Relaxed point defects in RuMnAs2 (P21/m)

Each is one defect in a periodic cell, named by the atoms that it adds and removes. Nearby atoms may have rearranged, and its site needn't be the most stable one. Unless it was free, the lattice is the bulk crystal's, which may come from another functional.

One Mn vacancy (As32Mn15Ru16, net moment 4.2 μB), relaxed in r2SCAN:
63
Lattice="-5.5275 7.4761 6.0757 11.1721 0 0.1987 -22.3441 14.9522 -0.3974" pbc="T T T"
As -15.149 14.007 0.269
As -9.58 10.291 0.37
As -9.59 14.065 0.414
As -3.984 6.547 0.464
As -3.984 10.274 0.464
As 1.582 2.756 0.613
As 1.593 6.531 0.569
As 7.195 2.814 0.667
Ru -22.325 15.887 0.842
Ru -16.729 15.887 0.941
Ru -16.746 12.15 0.959
Ru -11.159 8.411 1.054
Ru -11.169 12.144 1.051
Ru -5.574 4.672 1.158
Ru 0.003 4.677 1.249
Ru -5.579 8.411 1.164
Mn -8.329 8.411 1.646
Mn -13.919 12.136 1.577
Mn -8.334 12.201 1.645
Mn -13.911 15.887 1.553
Mn 2.838 4.621 1.843
Mn -2.747 4.685 1.776
Mn -2.745 8.411 1.773
As -17.786 14.047 2.217
As -17.786 17.726 2.217
As -23.345 17.752 2.155
As -12.186 10.273 2.367
As -12.173 14.022 2.354
As -6.592 6.534 2.452
As -6.592 10.288 2.452
As -1.014 6.549 2.566
As -15.712 15.887 3.312
As -10.108 12.152 3.419
As -10.06 15.887 3.366
As -4.535 8.411 3.537
As -4.545 12.158 3.526
As 1.064 4.669 3.617
As 1.063 8.411 3.62
As 6.627 4.663 3.725
Mn -19.55 17.731 3.998
Mn -13.959 14.026 4.116
Mn -13.959 17.747 4.116
Mn -8.372 10.289 4.204
Mn -8.378 14.042 4.196
Mn 2.8 6.532 4.403
Mn -2.782 6.558 4.367
Mn -2.782 10.263 4.367
Ru -16.713 17.746 4.622
Ru -11.12 14.026 4.714
Ru -11.12 17.747 4.714
Ru -5.532 10.284 4.844
Ru -5.541 14.027 4.821
Ru 0.059 6.548 4.928
Ru 0.059 10.273 4.928
Ru 5.641 6.537 5.043
As -23.872 19.62 5.211
As -18.306 15.887 5.315
As -18.301 19.619 5.309
As -12.7 12.153 5.41
As -12.692 15.887 5.399
As -7.129 8.411 5.499
As -7.129 12.155 5.507
As -1.535 8.411 5.671
